Relaxed structures from a DFT study of C on Si's site near the interface of SiO2 on 4H-SiC(1-100)

They can include metastable forms and reference structures, such as a clean host or a free molecule. Learned potentials proposed many of the starting structures, and made any amorphous part.

A periodic cell (C81H4O69Si111, charge +1, net moment 1 μB), relaxed in HSE06:
265
Lattice="12.3112 0 0 0 10.0772 0 -0.1149 0.7693 25.09" pbc="T T T"
Si 7.622 5.164 0.193
Si 4.524 5.281 0.184
C 7.763 7.071 0.204
C 1.49 7.187 0.248
C 4.608 7.194 0.159
H 3.035 10.033 0.187
Si 1.478 5.297 0.328
Si 10.747 5.148 0.367
C 10.741 7.04 0.373
Si 3.025 2.789 1.139
C 9.15 4.544 1.144
C 6.072 4.579 1.063
Si 3.056 7.766 1.134
Si 6.165 7.772 1.058
Si 6.095 2.694 1.151
Si 9.185 2.7 1.242
Si 12.294 2.653 1.174
C 12.299 4.54 1.192
C 3.032 4.682 1.2
Si 9.213 7.759 1.205
Si 12.28 7.764 1.188
C 3.043 9.634 1.21
C 12.235 9.642 1.21
C 6.168 9.656 1.174
C 9.193 9.655 1.196
Si 4.592 0.207 2.029
C 1.527 2.092 2.048
C 4.549 2.105 2.017
Si 1.499 0.199 2.052
Si 7.664 0.193 2.098
Si 10.723 0.191 2.106
C 7.632 2.089 2.081
C 10.743 2.085 2.088
Si 6.106 5.221 2.879
Si 9.177 5.217 2.923
C 3.046 7.144 2.928
C 6.144 7.12 2.861
Si 12.279 5.207 2.958
Si 3.039 5.257 2.958
C 9.206 7.113 2.958
C 12.282 7.107 2.952
Si 1.508 2.714 3.826
Si 4.566 2.714 3.803
Si 7.648 2.711 3.834
Si 10.739 2.711 3.843
C 4.58 4.605 3.813
C 7.64 4.599 3.81
C 10.723 4.598 3.829
Si 7.661 7.74 3.81
Si 10.746 7.739 3.838
Si 1.506 7.754 3.832
Si 4.596 7.757 3.781
C 1.497 9.641 3.833
C 4.591 9.645 3.813
C 1.505 4.605 3.859
C 7.667 9.628 3.855
C 10.735 9.628 3.864
Si 3.045 0.191 4.702
Si 6.12 0.192 4.706
Si 9.201 0.19 4.733
Si 12.278 0.194 4.725
C 3.039 2.087 4.709
C 6.108 2.084 4.695
C 9.197 2.087 4.727
C 12.276 2.092 4.726
Si 1.494 5.236 5.628
Si 4.578 5.231 5.583
Si 7.65 5.232 5.586
Si 10.728 5.234 5.601
C 1.496 7.13 5.627
C 4.581 7.128 5.57
C 7.662 7.124 5.592
C 10.742 7.124 5.616
Si 6.117 7.749 6.45
Si 3.035 2.713 6.473
Si 6.116 2.705 6.455
Si 9.201 2.717 6.493
Si 12.268 2.724 6.493
C 3.042 4.604 6.504
C 6.11 4.592 6.463
C 9.195 4.605 6.491
C 12.253 4.613 6.521
Si 3.047 7.749 6.484
Si 9.205 7.753 6.48
Si 12.263 7.755 6.516
C 3.041 9.637 6.486
C 6.126 9.634 6.481
C 9.214 9.641 6.506
C 12.277 9.644 6.505
C 4.58 2.08 7.33
C 7.657 2.075 7.35
C 1.488 2.092 7.368
C 10.741 2.116 7.416
Si 1.503 10.276 7.375
Si 4.585 10.263 7.35
Si 7.668 10.267 7.356
Si 10.751 10.292 7.385
Si 6.109 5.216 8.224
C 6.115 7.112 8.212
Si 3.039 5.229 8.284
Si 9.193 5.236 8.265
Si 12.238 5.245 8.304
C 3.043 7.124 8.28
C 9.205 7.131 8.264
C 12.24 7.138 8.33
Si 1.48 2.714 9.13
Si 4.583 2.705 9.076
Si 7.652 2.685 9.111
C 7.645 4.562 9.081
Si 4.61 7.73 9.135
Si 7.654 7.753 9.081
C 4.595 9.613 9.122
C 7.685 9.632 9.139
Si 10.74 2.74 9.208
C 1.47 4.603 9.161
C 4.596 4.594 9.168
Si 1.498 7.759 9.157
Si 10.691 7.8 9.201
C 1.5 9.645 9.162
C 10.772 9.668 9.162
C 10.697 4.656 9.264
C 3.044 2.055 9.918
C 6.098 2.054 9.953
C 9.187 2.062 10.042
Si 3.064 10.236 10.004
Si 6.129 10.254 9.98
Si 9.238 10.253 10.015
C -0.023 2.124 10.123
Si -0.013 10.3 10.082
Si 7.598 5.18 10.818
C 7.468 7.026 10.757
Si 1.456 5.247 10.923
C 1.483 7.141 10.94
C 4.649 7.109 10.931
Si 4.629 5.21 10.975
Si 10.641 5.335 11.089
C 10.549 7.322 11.112
Si 3.031 2.709 11.613
Si 6.055 2.646 11.702
C 3.012 4.597 11.741
Si 9.198 2.703 11.791
C 9.074 4.595 11.825
Si 3.098 7.705 11.777
Si -0.02 7.813 11.845
Si 6.184 7.793 11.806
C 3.089 9.577 11.788
C 9.301 9.561 11.81
C 6.161 9.66 11.759
Si -0.024 2.784 11.932
C 6.178 4.508 11.851
C 12.223 4.695 11.943
C 0.013 9.663 11.892
C 9.578 8.113 12.003
C 4.508 2.084 12.597
C 7.612 2.091 12.609
Si 7.686 10.297 12.631
C 1.609 2.08 12.666
C 10.718 2.096 12.723
Si 1.605 10.253 12.695
Si 4.604 10.276 12.652
Si 10.836 10.316 12.825
O 9.177 7.597 13.138
O 8.638 4.953 13.168
O 3.283 6.932 13.222
O 12.223 7.135 13.325
Si 2.979 5.343 13.445
O 6.588 7.438 13.393
Si 7.11 4.404 13.515
Si 0.072 5.536 13.634
H 10.636 2.477 13.751
O 2.121 2.543 13.945
O 7.32 2.787 13.855
Si 3.763 2.788 14.136
O 7.755 9.683 14.138
H 4.665 9.805 14.051
O 1.556 5.274 14.187
Si 7.838 8.072 14.216
O 1.779 9.741 14.218
O 3.986 4.413 14.316
O 10.846 9.786 14.368
O 6.552 5.065 14.831
O 11.388 5.127 14.829
O 4.221 2.109 15.499
O 2.897 7.77 15.719
Si 1.851 9.014 15.661
O 7.947 7.734 15.775
O 0.329 8.519 15.941
Si 11.287 9.409 15.906
O 11.088 3.102 16.444
Si 11.395 4.688 16.39
Si 6.137 5.146 16.386
O 5.163 6.437 16.501
O 11.627 0.645 16.739
O 10.095 8.671 16.668
O 2.357 10.107 16.747
Si 4.235 2.842 16.947
Si 4.051 7.541 16.851
O 5.521 3.791 17.006
O 3.001 3.863 17.128
O 0.516 4.938 17.129
O 7.524 5.231 17.143
O 4.69 9.033 17.128
O 10.205 5.439 17.151
Si 8.617 8.317 17.207
Si 11.757 2.042 17.468
O 0.982 2.441 17.746
Si 3.644 10.149 17.746
O 4.231 1.569 17.947
Si 1.579 3.941 17.866
O 7.83 9.586 17.893
Si 8.834 5.496 17.999
O 3.262 7.118 18.2
O 8.687 7.107 18.304
O 11.052 2.105 18.906
O 8.854 4.333 19.134
O 3.214 9.591 19.202
O 1.831 4.355 19.399
Si 8.017 10.165 19.453
Si 3.329 8.006 19.559
O 9.582 9.753 19.613
O 7.884 1.75 19.746
O 4.798 7.732 20.156
Si 8.538 3.218 20.303
O 2.063 7.609 20.445
O 11.681 8.146 20.362
O 6.994 9.276 20.399
Si 11.279 2.146 20.513
Si 10.659 9.361 20.75
Si 1.202 4.337 20.889
O 0.189 3.081 20.989
O 11.52 10.709 21.037
O 9.895 2.77 21.062
O 0.39 5.734 21.078
Si 0.605 7.341 21.078
Si 6.098 8.05 21.056
O 6.921 6.661 21.252
O 7.781 4.164 21.427
O 2.418 4.131 21.969
O 9.663 8.968 21.952
Si 7.792 5.629 22.166
O 9.225 6.419 22.358
O 5.488 8.371 22.511
O 0.632 7.904 22.578
Si 9.363 7.882 23.076
O 2.936 8.978 23.131
Si 2.733 4.505 23.511
Si 4.477 8.937 23.614
O 7.313 5.456 23.721
Si 1.407 8.799 23.654
O 0.762 10.306 23.703
O 4.082 5.416 23.771
O 4.968 10.498 23.756
O 7.647 0.904 23.882
O 10.492 0.872 23.914
O 1.451 5.42 23.926
O 7.994 8.234 23.921
H 10.685 5.496 24.048
O 10.636 8.11 24.058
Si 11.98 1.041 24.582
Si 6.172 1.121 24.571
Si 9.069 1.211 24.62
O 2.851 3.264 24.588
O -0.096 2.657 24.789
O 5.957 2.727 24.766
O 9.081 2.83 24.834

A periodic cell (C81H4O69Si111), relaxed in HSE06:
265
Lattice="12.3112 0 0 0 10.0772 0 -0.1149 0.7693 25.09" pbc="T T T"
Si 7.626 5.163 0.197
Si 4.528 5.279 0.189
C 7.766 7.069 0.21
C 4.612 7.193 0.163
H 3.04 10.03 0.191
Si 1.482 5.295 0.336
C 1.496 7.185 0.254
Si 10.751 5.146 0.373
C 10.744 7.038 0.378
Si 3.029 2.788 1.143
C 9.153 4.543 1.147
C 6.076 4.578 1.066
Si 3.062 7.764 1.144
Si 6.168 7.771 1.067
Si 6.098 2.693 1.157
Si 9.188 2.698 1.246
Si 12.298 2.651 1.178
C 12.303 4.538 1.195
C 3.037 4.681 1.205
Si 9.216 7.757 1.212
Si 12.284 7.762 1.195
C 3.047 9.632 1.214
C 12.239 9.64 1.212
C 6.171 9.655 1.178
C 9.195 9.654 1.199
Si 4.596 0.205 2.038
C 1.531 2.09 2.049
C 4.553 2.104 2.022
Si 1.503 0.196 2.058
Si 7.667 0.192 2.105
Si 10.726 0.189 2.111
C 7.635 2.089 2.084
C 10.746 2.083 2.088
Si 6.111 5.221 2.888
Si 9.18 5.216 2.93
C 3.056 7.143 2.936
C 6.149 7.12 2.866
Si 12.284 5.205 2.965
Si 3.046 5.256 2.967
C 9.209 7.112 2.962
C 12.287 7.105 2.955
Si 1.513 2.712 3.83
Si 4.571 2.715 3.812
Si 7.652 2.712 3.841
Si 10.742 2.709 3.847
C 4.587 4.606 3.822
C 7.643 4.6 3.814
C 10.727 4.597 3.83
Si 7.663 7.741 3.821
Si 10.75 7.737 3.846
Si 1.512 7.751 3.84
Si 4.606 7.757 3.799
C 1.501 9.639 3.834
C 4.596 9.645 3.817
C 1.511 4.602 3.859
C 7.669 9.629 3.858
C 10.737 9.626 3.864
Si 3.047 0.189 4.708
Si 6.123 0.193 4.716
Si 9.204 0.19 4.738
Si 12.281 0.19 4.731
C 3.043 2.085 4.71
C 6.112 2.087 4.702
C 9.2 2.087 4.726
C 12.28 2.088 4.722
Si 1.501 5.233 5.633
Si 4.587 5.234 5.599
Si 7.657 5.234 5.596
Si 10.733 5.234 5.607
C 1.505 7.127 5.627
C 4.598 7.13 5.591
C 7.665 7.126 5.596
C 10.745 7.123 5.616
Si 3.038 2.711 6.479
Si 6.121 2.714 6.467
Si 9.206 2.718 6.498
Si 12.271 2.717 6.494
C 3.048 4.602 6.507
C 6.12 4.601 6.48
C 9.201 4.605 6.491
C 12.261 4.606 6.514
Si 3.055 7.747 6.497
Si 12.27 7.749 6.521
Si 6.138 7.752 6.489
Si 9.206 7.755 6.487
C 3.043 9.636 6.486
C 6.128 9.64 6.484
C 9.211 9.644 6.503
C 12.278 9.638 6.502
C 4.584 2.083 7.329
C 1.491 2.086 7.364
C 7.662 2.096 7.359
C 10.745 2.103 7.406
Si 1.502 10.268 7.379
Si 4.585 10.266 7.355
Si 7.668 10.279 7.364
Si 10.749 10.28 7.392
Si 3.046 5.227 8.294
Si 6.125 5.231 8.252
Si 9.204 5.243 8.268
Si 12.246 5.233 8.302
C 3.055 7.122 8.285
C 6.155 7.123 8.268
C 9.208 7.134 8.252
C 12.252 7.125 8.316
Si 1.478 2.703 9.132
Si 4.586 2.71 9.078
Si 7.662 2.718 9.131
C 7.662 4.616 9.123
Si 4.623 7.736 9.149
C 4.591 9.619 9.118
C 7.675 9.648 9.123
Si 10.742 2.724 9.2
C 1.478 4.592 9.157
C 4.605 4.598 9.172
C 10.708 4.626 9.24
Si 1.499 7.747 9.166
Si 7.701 7.771 9.155
Si 10.696 7.767 9.203
C 1.495 9.634 9.157
C 10.758 9.649 9.158
C 3.046 2.051 9.91
C 6.103 2.073 9.947
C 9.189 2.065 10.03
Si 3.056 10.232 10.004
Si 6.125 10.268 9.979
Si 9.215 10.252 10.021
C -0.023 2.102 10.112
Si -0.03 10.275 10.081
Si 1.46 5.236 10.924
Si 7.686 5.281 10.874
C 1.476 7.127 10.941
C 4.692 7.113 10.931
Si 4.651 5.219 10.982
C 7.836 7.237 10.978
Si 10.66 5.308 11.058
C 10.525 7.244 11.054
Si 3.027 2.705 11.606
Si 6.071 2.674 11.694
C 3.024 4.594 11.736
C 6.129 9.676 11.744
Si 9.203 2.678 11.79
C 6.22 4.556 11.848
C 9.113 4.556 11.828
Si 3.106 7.697 11.77
Si 6.228 7.812 11.811
Si 12.206 7.772 11.82
C 9.148 7.883 11.757
C 9.213 9.508 11.762
C 3.073 9.571 11.782
Si -0.04 2.745 11.93
C 12.232 4.661 11.932
C -0.019 9.624 11.876
C 4.512 2.1 12.58
C 7.606 2.086 12.601
Si 4.592 10.284 12.637
Si 7.667 10.284 12.608
C 10.704 2.023 12.698
C 1.605 2.057 12.65
Si 1.568 10.224 12.68
Si 10.737 10.209 12.764
O 8.685 4.9 13.185
O 3.282 6.925 13.217
O 9.069 7.565 13.165
O 12.208 7.108 13.315
Si 2.976 5.338 13.439
O 6.477 7.465 13.419
Si 7.14 4.4 13.516
Si 0.065 5.516 13.616
H 10.624 2.381 13.734
O 2.118 2.522 13.932
O 7.3 2.778 13.851
H 4.643 9.829 14.042
Si 3.756 2.782 14.119
O 7.706 9.676 14.119
O 1.551 5.262 14.178
Si 7.819 8.048 14.174
O 1.759 9.723 14.209
O 3.978 4.406 14.32
O 10.824 9.763 14.345
O 6.576 5.061 14.833
O 11.391 5.095 14.821
O 4.204 2.098 15.486
Si 1.821 8.998 15.647
O 2.866 7.752 15.721
O 7.9 7.743 15.766
O 0.302 8.508 15.938
Si 11.255 9.397 15.87
Si 11.378 4.677 16.381
Si 6.128 5.138 16.373
O 11.062 3.095 16.456
O 5.141 6.42 16.49
O 11.605 0.633 16.718
O 10.071 8.673 16.664
O 2.335 10.091 16.739
Si 4.035 7.528 16.835
Si 4.22 2.833 16.927
O 5.505 3.781 16.989
O 2.985 3.853 17.125
O 0.495 4.925 17.137
O 10.187 5.437 17.136
O 4.673 9.021 17.113
O 7.494 5.218 17.17
Si 8.585 8.316 17.172
Si 11.742 2.022 17.455
O 0.967 2.425 17.737
Si 3.628 10.14 17.725
O 4.215 1.559 17.931
Si 1.562 3.926 17.858
O 7.818 9.589 17.894
Si 8.82 5.504 17.989
O 3.263 7.107 18.201
O 8.668 7.113 18.288
O 11.053 2.083 18.906
O 8.859 4.344 19.137
O 3.209 9.587 19.19
O 1.822 4.337 19.395
Si 8.014 10.164 19.444
Si 3.329 8.005 19.55
O 9.578 9.755 19.62
O 7.883 1.753 19.743
O 4.796 7.736 20.159
Si 8.54 3.223 20.294
O 2.065 7.61 20.445
O 11.681 8.145 20.371
O 6.993 9.281 20.405
Si 11.276 2.14 20.509
Si 10.655 9.36 20.752
Si 1.2 4.331 20.885
O 0.185 3.076 20.993
O 11.517 10.707 21.046
O 9.895 2.772 21.057
O 0.395 5.733 21.077
Si 0.609 7.341 21.079
Si 6.098 8.053 21.055
O 6.92 6.663 21.255
O 7.783 4.165 21.427
O 2.416 4.13 21.971
O 9.663 8.966 21.957
Si 7.793 5.629 22.167
O 9.226 6.418 22.36
O 5.489 8.371 22.514
O 0.641 7.898 22.582
Si 9.364 7.881 23.081
O 2.94 8.979 23.137
Si 2.734 4.505 23.513
Si 4.481 8.936 23.62
O 7.314 5.457 23.723
Si 1.411 8.795 23.66
O 0.763 10.302 23.706
O 4.083 5.416 23.773
O 4.973 10.497 23.759
O 7.649 0.903 23.886
O 10.494 0.871 23.918
O 1.454 5.42 23.931
O 7.995 8.233 23.926
H 10.688 5.496 24.054
O 10.639 8.107 24.062
Si 11.983 1.038 24.586
Si 6.175 1.12 24.577
Si 9.072 1.21 24.626
O 2.855 3.264 24.59
O -0.092 2.654 24.79
O 5.959 2.726 24.77
O 9.083 2.829 24.837

A periodic cell (C81H4O69Si111, charge -1, net moment 1 μB), relaxed in HSE06:
265
Lattice="12.3112 0 0 0 10.0772 0 -0.1149 0.7693 25.09" pbc="T T T"
Si 7.634 5.172 0.202
Si 4.537 5.279 0.185
C 7.776 7.076 0.213
C 4.616 7.192 0.172
H 3.048 10.023 0.182
Si 1.49 5.293 0.329
C 1.501 7.182 0.253
Si 10.76 5.144 0.37
C 10.755 7.036 0.385
Si 6.107 2.691 1.148
Si 3.038 2.785 1.127
C 9.162 4.54 1.14
C 6.084 4.577 1.062
Si 3.068 7.76 1.145
Si 6.176 7.77 1.067
Si -0.004 2.647 1.17
Si 9.195 2.696 1.238
C 0.001 4.533 1.186
C 3.046 4.677 1.194
Si 9.226 7.757 1.214
Si 12.294 7.758 1.199
C 3.055 9.628 1.207
C 12.247 9.637 1.206
C 6.179 9.654 1.171
C 9.203 9.652 1.193
Si 4.604 0.201 2.031
C 1.542 2.085 2.035
C 4.561 2.1 2.008
Si 1.512 0.192 2.051
Si 7.675 0.189 2.1
Si 10.735 0.185 2.105
C 7.643 2.085 2.073
C 10.755 2.079 2.077
Si 6.12 5.215 2.883
Si 9.191 5.21 2.925
C 3.067 7.135 2.926
C 6.16 7.114 2.858
Si 3.057 5.248 2.958
Si 12.296 5.198 2.958
C -0.01 7.098 2.951
C 9.22 7.106 2.956
Si 1.526 2.703 3.82
Si 4.581 2.707 3.802
Si 7.662 2.704 3.833
Si 10.753 2.701 3.837
C 1.524 4.593 3.846
C 4.597 4.598 3.811
C 7.653 4.592 3.803
C 10.739 4.588 3.817
Si 1.528 7.743 3.833
Si 4.616 7.749 3.792
Si 7.674 7.733 3.815
Si 10.762 7.729 3.84
C 1.514 9.632 3.823
C 4.606 9.638 3.807
C 7.678 9.621 3.848
C 10.749 9.618 3.854
Si -0.018 0.181 4.722
Si 3.06 0.179 4.704
Si 6.134 0.184 4.71
Si 9.214 0.181 4.731
C -0.018 2.078 4.705
C 3.055 2.076 4.699
C 6.122 2.077 4.688
C 9.211 2.077 4.71
Si 1.517 5.222 5.623
Si 4.599 5.223 5.591
Si 7.668 5.223 5.588
Si 10.747 5.222 5.597
C 1.528 7.116 5.608
C 4.61 7.119 5.574
C 7.676 7.114 5.582
C 10.76 7.112 5.601
Si -0.026 2.703 6.48
Si 3.052 2.699 6.473
Si 6.133 2.701 6.459
Si 9.218 2.704 6.486
C 3.063 4.59 6.496
C 6.131 4.588 6.465
C 9.213 4.59 6.471
C 12.277 4.591 6.493
Si -0.017 7.736 6.498
Si 3.073 7.734 6.492
Si 6.146 7.74 6.477
Si 9.218 7.742 6.474
C -0.018 9.625 6.487
C 3.058 9.624 6.477
C 6.139 9.628 6.473
C 9.222 9.631 6.489
C 1.505 2.071 7.349
C 4.597 2.07 7.32
C 7.673 2.081 7.341
C 10.759 2.088 7.381
Si 1.516 10.253 7.374
Si 4.599 10.251 7.356
Si 7.68 10.265 7.36
Si 10.762 10.267 7.381
Si 6.138 5.218 8.241
C 6.162 7.108 8.24
C 9.223 7.116 8.227
Si 3.065 5.213 8.29
Si 9.218 5.227 8.252
Si 12.266 5.218 8.281
C -0.023 7.108 8.269
C 3.079 7.108 8.276
Si 1.492 2.685 9.122
Si 4.604 2.694 9.076
Si 7.675 2.702 9.118
C 1.494 4.574 9.142
C 7.675 4.599 9.102
Si 7.708 7.755 9.132
Si 10.733 7.751 9.144
C 1.51 9.617 9.146
C 4.606 9.603 9.116
C 7.686 9.631 9.111
C 10.772 9.633 9.139
Si 10.756 2.705 9.18
C 4.621 4.582 9.165
C 10.728 4.605 9.207
Si 1.519 7.729 9.151
Si 4.649 7.718 9.156
C 3.06 2.032 9.897
C 6.12 2.057 9.94
C 9.203 2.047 9.995
Si 3.069 10.211 10.005
Si 6.144 10.248 9.985
Si 9.226 10.225 10.023
C -0.01 2.083 10.091
Si -0.021 10.254 10.072
Si 1.473 5.218 10.914
Si 7.709 5.268 10.857
C 1.497 7.108 10.921
C 4.733 7.097 10.94
C 7.874 7.215 10.937
Si 4.677 5.206 10.985
Si 10.677 5.288 11.021
C 10.57 7.22 10.953
C 9.22 7.921 11.327
Si 3.04 2.684 11.596
Si 6.099 2.654 11.697
C 3.038 4.574 11.725
C 6.151 9.656 11.74
Si 9.215 2.653 11.759
C 6.247 4.542 11.842
C 9.136 4.534 11.792
Si 3.131 7.676 11.764
Si 12.212 7.75 11.79
C 9.228 9.436 11.757
C 3.082 9.551 11.784
Si -0.035 2.72 11.914
C 12.24 4.641 11.912
Si 6.296 7.794 11.867
C -0.017 9.598 11.859
C 1.613 2.029 12.634
C 4.528 2.08 12.566
C 7.634 2.053 12.585
Si 4.615 10.258 12.634
C 10.709 1.989 12.658
Si 1.563 10.192 12.678
Si 7.685 10.224 12.652
Si 10.725 10.164 12.757
O 8.726 4.897 13.142
O 3.279 6.906 13.217
O 12.223 7.088 13.283
Si 2.973 5.318 13.43
Si 7.192 4.407 13.513
O 6.493 7.489 13.465
Si 0.051 5.501 13.604
H 10.618 2.341 13.694
O 7.347 2.776 13.828
O 2.129 2.497 13.915
O 9.146 7.503 14.022
H 4.642 9.815 14.041
Si 3.768 2.764 14.098
O 1.543 5.233 14.159
O 1.703 9.675 14.208
O 7.614 9.72 14.179
O 3.982 4.388 14.305
Si 7.779 8.07 14.434
O 10.838 9.853 14.357
O 11.389 5.069 14.812
O 6.621 5.028 14.854
O 4.202 2.086 15.471
Si 1.699 8.977 15.663
O 2.726 7.714 15.767
Si 11.114 9.406 15.886
O 0.173 8.516 15.971
O 7.442 7.968 16.06
Si 11.31 4.699 16.378
Si 6.091 5.154 16.364
O 5.026 6.38 16.414
O 10.984 3.116 16.481
O 9.873 8.767 16.668
O 2.239 10.085 16.734
O 11.499 0.627 16.773
Si 3.964 7.512 16.809
Si 4.185 2.84 16.902
O 5.468 3.789 16.983
O 2.934 3.848 17.078
O 0.43 4.934 17.148
O 10.116 5.476 17.12
O 4.584 9.018 17.053
O 7.402 5.298 17.249
Si 8.414 8.412 17.275
Si 11.675 2.033 17.459
O 0.913 2.428 17.707
Si 3.559 10.143 17.68
Si 1.516 3.925 17.824
O 4.147 1.562 17.903
Si 8.769 5.58 18.008
O 7.727 9.697 18.057
O 3.288 7.096 18.233
O 8.636 7.177 18.363
O 11.034 2.134 18.935
O 8.843 4.41 19.16
O 3.182 9.602 19.164
O 1.812 4.332 19.363
Si 3.351 8.034 19.548
Si 8.001 10.252 19.566
O 9.574 9.843 19.686
O 7.869 1.832 19.84
O 4.825 7.822 20.167
Si 8.55 3.296 20.325
O 11.713 8.21 20.368
Si 11.277 2.194 20.529
O 2.101 7.641 20.471
O 7.012 9.364 20.559
Si 10.679 9.414 20.771
Si 1.212 4.362 20.858
O 0.196 3.117 21.012
O 0.411 5.769 21.041
O 11.531 0.687 21.078
O 9.911 2.85 21.087
Si 0.629 7.376 21.066
Si 6.111 8.099 21.097
O 6.937 6.708 21.263
O 7.779 4.21 21.46
O 2.434 4.168 21.945
O 9.706 8.984 21.98
Si 7.798 5.673 22.178
O 9.242 6.439 22.373
O 0.643 7.9 22.583
O 5.484 8.334 22.562
Si 9.39 7.899 23.091
O 2.941 8.985 23.146
Si 2.744 4.519 23.495
Si 4.477 8.935 23.64
O 7.313 5.489 23.728
Si 1.412 8.794 23.663
O 0.768 10.302 23.703
O 4.093 5.427 23.765
O 4.976 10.497 23.756
O 7.655 0.903 23.88
O 10.5 0.872 23.916
O 1.461 5.426 23.92
O 8.019 8.246 23.934
H 10.698 5.502 24.049
O 10.664 8.115 24.073
Si 11.988 1.036 24.583
Si 6.181 1.119 24.572
Si 9.077 1.208 24.622
O 2.864 3.272 24.569
O -0.084 2.652 24.781
O 5.968 2.726 24.76
O 9.088 2.828 24.828
